Relaxed surfaces of PoSeHg2 (I-42d)

Miller indices refer to the conventional cell with roughly a = 6.5 Å, c = 12.8 Å. A slab's termination, or an adsorbate's site, needn't be the most stable one. Unless it was free, the lattice is the bulk crystal's, which may come from another functional.

A (001) slab (8 Hg, 4 Po and 4 Se atoms), relaxed in r2SCAN+rVV10 with the first 8 atoms held:
16
Lattice="6.4475 0 0 0 6.4475 0 0 0 25.4898" pbc="T T F"
Hg 4.836 1.419 10.347
Hg 1.612 5.028 10.347
Se 0 0 11.946
Po 3.224 3.224 11.946
Hg 1.419 1.612 13.544
Hg 5.028 4.836 13.544
Po 3.224 0 15.143
Se 0 3.224 15.143
Hg 2.404 2.169 7.413
Hg 4.044 4.279 7.413
Se 3.224 0 8.718
Po 0 3.224 8.689
Hg 4.851 1.822 16.855
Hg 1.597 4.625 16.855
Po 0 0 18.336
Se 3.224 3.224 18.252

A (110) slab (12 Hg, 6 Po and 6 Se atoms), relaxed in r2SCAN+rVV10 with the first 8 atoms held:
24
Lattice="7.853 0 0 -2.5596 7.4242 0 0 0 25.9698" pbc="T T F"
Hg 0.101 2.895 11.709
Po 0 0 11.845
Se 2.647 3.712 11.845
Hg 2.59 6.385 11.981
Hg 3.869 2.673 13.989
Se 3.927 0 14.125
Po -1.28 3.712 14.125
Hg -1.179 6.607 14.261
Po 2.703 3.664 6.991
Se 7.824 0.041 7.141
Hg 0.253 2.529 7.947
Hg 3.003 6.366 7.883
Hg -1.445 6.448 9.276
Hg 3.868 3.058 9.531
Se 6.498 3.778 9.605
Po 3.778 0.115 9.721
Po 2.498 3.827 16.249
Se 7.778 0.066 16.365
Hg 2.589 6.77 16.439
Hg -0.165 2.735 16.693
Hg -1.027 6.241 18.023
Hg 4.283 2.654 18.087
Se 6.545 3.753 18.829
Po 1.424 7.376 18.979

A (103) slab (24 Hg, 12 Po and 12 Se atoms), relaxed in r2SCAN+rVV10 with the first 18 atoms held:
48
Lattice="12.0337 0 0 3.4545 12.4236 0 0 0 24.9676" pbc="T T F"
Se 12.812 3.13 10.706
Se 14.539 9.341 10.706
Hg 3.303 3.901 11.15
Hg 5.031 10.113 11.15
Se 5.068 1.937 11.595
Se 6.795 8.149 11.595
Hg 7.49 2.936 12.145
Hg 9.217 9.148 12.145
Po 9.358 0.744 12.484
Po 11.085 6.956 12.484
Hg 11.986 1.886 12.928
Hg 13.713 8.098 12.928
Po 3.341 5.763 13.373
Po 5.068 11.975 13.373
Hg 4.345 0.465 13.711
Hg 6.072 6.677 13.711
Se 7.63 4.57 14.262
Se 9.358 10.782 14.262
Se 5.832 2.198 7.354
Hg 8.072 1.319 7.868
Se 10.237 0.073 7.975
Se 12.178 6.486 7.997
Po 4.257 5.15 8.651
Hg 10.993 8.51 8.733
Po 5.753 11.514 8.662
Hg 4.441 0.867 9.041
Hg 0.314 1.055 9.223
Hg 2.46 7.179 9.249
Po 8.554 4.078 9.647
Po 9.923 10.754 9.803
Hg 6.569 6.071 9.999
Hg 11.085 5.214 10.126
Hg 12.756 11.352 10.248
Hg 10.266 5.325 14.753
Hg 11.963 11.71 14.81
Se 13.949 9.793 15.02
Hg 2.313 3.692 15.094
Se 11.769 3.211 15.228
Hg 6.509 2.781 15.769
Hg 8.398 8.922 15.824
Hg 4.828 10.707 16.039
Hg 12.237 8.415 16.158
Po 5.763 8.061 16.279
Po 3.972 1.79 16.364
Hg 10.963 0.863 17.129
Po 8.211 0.805 17.216
Po 10.15 7.031 17.175
Se 1.235 0.186 17.743
